Relaxed structures from a DFT study of N2O adsorbed on amorphous HfO2 with 6.7 OH per nm²

They can include metastable forms and reference structures, such as a clean host or a free molecule. Learned potentials proposed many of the starting structures, and made any amorphous part.

A slab (H14Hf28N2O64), relaxed in r2SCAN+rVV10 with the first 49 atoms held:
108
Lattice="11.0452 0 0 -0.3012 10.8186 0 0 0 30" pbc="T T F"
H 3.936 6.808 5
O 4.146 7.473 5.655
H 0.503 1.544 6.021
H 2.618 3.776 6.006
O 1.034 0.885 6.479
O 1.971 3.436 6.627
H 6.892 8.544 6.691
O 1.544 9.102 6.869
O 9.528 8.735 7.066
Hf 3.057 7.979 7.209
H 4.377 10.627 7.22
O 2.018 6.307 7.3
O 4.565 9.685 7.311
O 6.901 8.257 7.61
Hf -0.088 9.996 7.559
O 10.165 4.413 7.75
Hf 2.333 1.742 7.914
O 4.261 1.958 7.916
Hf 1.026 4.792 7.981
H 6.879 6.044 7.958
O 9.872 0.572 8.287
O 6.962 5.309 8.578
O 7.571 2.533 8.751
Hf 8.725 8.243 8.782
O 1.72 0.124 8.932
Hf 5.617 9.168 9.042
O 1.548 3.061 9.13
Hf 8.717 4.309 9.109
O 3.958 7.954 9.117
Hf 5.618 2.347 9.356
O 9.403 6.454 9.389
O 10.53 9.066 9.431
O 5.564 0.263 9.567
Hf 8.797 1.012 9.78
O 7.66 9.826 9.836
O 0.983 5.385 9.872
O 5.046 4.194 9.951
O 6.887 7.56 9.973
O 9.74 2.813 10.215
Hf 6.206 5.764 10.69
O 1.466 8.172 10.661
Hf 0.733 10.249 10.7
Hf -0.152 6.857 10.828
Hf 0.517 3.438 10.92
O 7.726 4.499 10.956
O 4.279 2.079 11.061
O 6.846 1.814 11.203
Hf 3.387 7.977 11.179
O 5.192 9.052 11.168
O 9.956 0.163 11.264
O 0.982 1.474 11.338
O 4.174 6.113 11.329
O 2.797 10.174 11.55
Hf 5.157 0.301 11.634
O 10.294 5.04 11.591
Hf 7.384 8.697 11.745
Hf 4.027 4.005 11.764
O 9.406 8.091 11.79
O 2.092 3.869 12.159
O 6.733 6.885 12.468
O 6.689 10.458 12.491
Hf 7.48 3.124 12.612
O 5.771 4.238 12.612
O 0.45 9.904 12.729
O 0.389 6.87 12.917
Hf 10.789 1.065 12.988
O -0.069 3.156 13.205
O 3.019 8.105 13.242
O 8.86 1.721 13.256
O 4.429 0.161 13.527
Hf 10.222 5.15 13.576
O 8.279 4.697 13.803
Hf 10.158 8.592 13.752
O 7.945 8.765 13.835
Hf 2.252 10.08 13.758
H 5.794 4.864 13.929
O 3.199 5.193 14.017
Hf 7.916 0.13 14.142
O 1.574 1.22 14.076
O 6.565 1.863 14.098
Hf 1.857 3.328 14.161
O 3.897 2.854 14.318
Hf 7.417 6.692 14.377
Hf 1.929 6.798 14.375
O 9.635 10.519 14.405
O 9.458 6.836 14.616
O 0.745 5.047 14.814
O 5.877 5.307 14.847
O 0.993 8.617 14.858
Hf 4.93 1.318 15.092
O 3.134 10.651 15.703
O 6.253 10.698 15.714
Hf 4.184 4.664 15.806
O 6.637 7.647 15.953
H 6.158 9.769 15.999
O 10.623 2.14 16.167
O 2.953 6.448 16.17
O 2.338 3.585 16.254
H 6.046 7.145 16.535
H 2.549 10.655 16.466
O 5.039 2.796 16.62
H 1.664 4.173 16.617
N 0.197 1.284 16.695
H 3.155 6.911 16.987
N 0.784 0.472 17.202
H 5.436 2.801 17.491
O 4.907 5.525 17.492
H 5.651 5.197 17.999

A slab (H14Hf28N2O64), relaxed in r2SCAN+rVV10 with the first 49 atoms held:
108
Lattice="11.0452 0 0 -0.3012 10.8186 0 0 0 30" pbc="T T F"
H 3.936 6.808 5
O 4.146 7.473 5.655
H 0.503 1.544 6.021
H 2.618 3.776 6.006
O 1.034 0.885 6.479
O 1.971 3.436 6.627
H 6.892 8.544 6.691
O 1.544 9.102 6.869
O 9.528 8.735 7.066
Hf 3.057 7.979 7.209
H 4.377 10.627 7.22
O 2.018 6.307 7.3
O 4.565 9.685 7.311
O 6.901 8.257 7.61
Hf -0.088 9.996 7.559
O 10.165 4.413 7.75
Hf 2.333 1.742 7.914
O 4.261 1.958 7.916
Hf 1.026 4.792 7.981
H 6.879 6.044 7.958
O 9.872 0.572 8.287
O 6.962 5.309 8.578
O 7.571 2.533 8.751
Hf 8.725 8.243 8.782
O 1.72 0.124 8.932
Hf 5.617 9.168 9.042
O 1.548 3.061 9.13
Hf 8.717 4.309 9.109
O 3.958 7.954 9.117
Hf 5.618 2.347 9.356
O 9.403 6.454 9.389
O 10.53 9.066 9.431
O 5.564 0.263 9.567
Hf 8.797 1.012 9.78
O 7.66 9.826 9.836
O 0.983 5.385 9.872
O 5.046 4.194 9.951
O 6.887 7.56 9.973
O 9.74 2.813 10.215
Hf 6.206 5.764 10.69
O 1.466 8.172 10.661
Hf 0.733 10.249 10.7
Hf -0.152 6.857 10.828
Hf 0.517 3.438 10.92
O 7.726 4.499 10.956
O 4.279 2.079 11.061
O 6.846 1.814 11.203
Hf 3.387 7.977 11.179
O 5.192 9.052 11.168
O 9.944 0.166 11.267
O 0.976 1.474 11.335
O 4.175 6.112 11.332
O 2.789 10.172 11.541
Hf 5.162 0.302 11.636
O 10.293 5.04 11.589
Hf 7.382 8.703 11.748
Hf 4.028 4.002 11.773
O 9.402 8.092 11.792
O 2.089 3.87 12.162
O 6.736 6.886 12.469
O 6.691 10.462 12.502
Hf 7.48 3.118 12.613
O 5.779 4.242 12.611
O 0.44 9.901 12.725
O 0.388 6.873 12.915
Hf 10.778 1.06 12.981
O -0.076 3.155 13.208
O 3.015 8.111 13.241
O 8.857 1.726 13.298
O 4.404 0.158 13.517
Hf 10.226 5.153 13.573
O 8.288 4.684 13.815
Hf 10.153 8.592 13.753
O 7.941 8.763 13.843
Hf 2.237 10.079 13.751
H 5.809 4.854 13.924
O 3.209 5.208 14.009
O 1.557 1.224 14.068
O 6.543 1.855 14.085
Hf 7.902 0.12 14.177
Hf 1.855 3.318 14.16
O 3.894 2.86 14.279
Hf 7.417 6.69 14.375
Hf 1.929 6.799 14.372
O 9.633 10.517 14.401
O 9.456 6.833 14.619
O 0.751 5.051 14.806
O 5.892 5.296 14.845
O 0.986 8.616 14.859
Hf 4.911 1.315 15.076
O 6.142 10.621 15.651
O 3.089 10.673 15.7
Hf 4.187 4.674 15.792
O 6.613 7.645 15.943
H 6.037 9.683 15.902
O 2.366 3.589 16.241
O 2.959 6.457 16.166
N 9.561 2.035 16.3
N 10.526 2.604 16.257
O 8.541 1.434 16.354
H 2.481 10.721 16.441
H 6.027 7.136 16.524
O 5.042 2.798 16.598
H 1.68 4.143 16.629
H 3.164 6.918 16.983
H 5.37 2.79 17.498
O 4.912 5.529 17.485
H 5.67 5.197 17.968

A slab (H14Hf28N2O64), relaxed in r2SCAN+rVV10 with the first 49 atoms held:
108
Lattice="11.0452 0 0 -0.3012 10.8186 0 0 0 30" pbc="T T F"
H 3.936 6.808 5
O 4.146 7.473 5.655
H 0.503 1.544 6.021
H 2.618 3.776 6.006
O 1.034 0.885 6.479
O 1.971 3.436 6.627
H 6.892 8.544 6.691
O 1.544 9.102 6.869
O 9.528 8.735 7.066
Hf 3.057 7.979 7.209
H 4.377 10.627 7.22
O 2.018 6.307 7.3
O 4.565 9.685 7.311
O 6.901 8.257 7.61
Hf -0.088 9.996 7.559
O 10.165 4.413 7.75
Hf 2.333 1.742 7.914
O 4.261 1.958 7.916
Hf 1.026 4.792 7.981
H 6.879 6.044 7.958
O 9.872 0.572 8.287
O 6.962 5.309 8.578
O 7.571 2.533 8.751
Hf 8.725 8.243 8.782
O 1.72 0.124 8.932
Hf 5.617 9.168 9.042
O 1.548 3.061 9.13
Hf 8.717 4.309 9.109
O 3.958 7.954 9.117
Hf 5.618 2.347 9.356
O 9.403 6.454 9.389
O 10.53 9.066 9.431
O 5.564 0.263 9.567
Hf 8.797 1.012 9.78
O 7.66 9.826 9.836
O 0.983 5.385 9.872
O 5.046 4.194 9.951
O 6.887 7.56 9.973
O 9.74 2.813 10.215
Hf 6.206 5.764 10.69
O 1.466 8.172 10.661
Hf 0.733 10.249 10.7
Hf -0.152 6.857 10.828
Hf 0.517 3.438 10.92
O 7.726 4.499 10.956
O 4.279 2.079 11.061
O 6.846 1.814 11.203
Hf 3.387 7.977 11.179
O 5.192 9.052 11.168
O 9.97 0.161 11.25
O 0.986 1.481 11.34
O 4.174 6.114 11.329
O 2.796 10.174 11.548
Hf 5.165 0.301 11.636
O 10.295 5.038 11.594
Hf 4.027 4 11.771
O 9.405 8.093 11.794
Hf 7.382 8.703 11.754
O 2.086 3.881 12.16
O 6.743 6.886 12.473
O 6.691 10.461 12.512
Hf 7.484 3.129 12.598
O 5.78 4.257 12.597
O 0.449 9.902 12.727
O 0.392 6.87 12.919
Hf 10.788 1.061 12.982
O 8.855 1.718 13.22
O -0.074 3.153 13.231
O 3.015 8.109 13.244
O 4.422 0.15 13.525
Hf 10.228 5.152 13.579
O 8.292 4.676 13.824
Hf 10.153 8.595 13.752
O 7.945 8.766 13.847
Hf 2.244 10.081 13.755
H 5.803 4.866 13.906
O 3.201 5.211 14.011
O 1.571 1.228 14.068
O 6.552 1.882 14.084
Hf 7.923 0.151 14.169
Hf 1.862 3.323 14.155
O 3.907 2.868 14.261
Hf 7.421 6.695 14.385
Hf 1.925 6.804 14.377
O 9.635 10.522 14.385
O 9.46 6.834 14.619
O 0.745 5.042 14.824
O 5.887 5.299 14.833
O 0.991 8.62 14.862
Hf 4.919 1.326 15.068
O 3.101 10.687 15.705
O 6.194 10.68 15.681
Hf 4.191 4.679 15.784
H 6.09 9.746 15.947
O 6.619 7.646 15.95
N 8.596 2.037 16.168
O 2.364 3.576 16.241
O 2.956 6.447 16.175
H 2.487 10.747 16.442
N 8.327 3.061 16.547
H 6.036 7.139 16.536
O 5.061 2.8 16.602
H 1.694 4.155 16.624
O 8.059 4.129 16.958
H 3.165 6.913 16.988
O 4.93 5.515 17.477
H 5.142 2.773 17.557
H 5.731 5.178 17.883
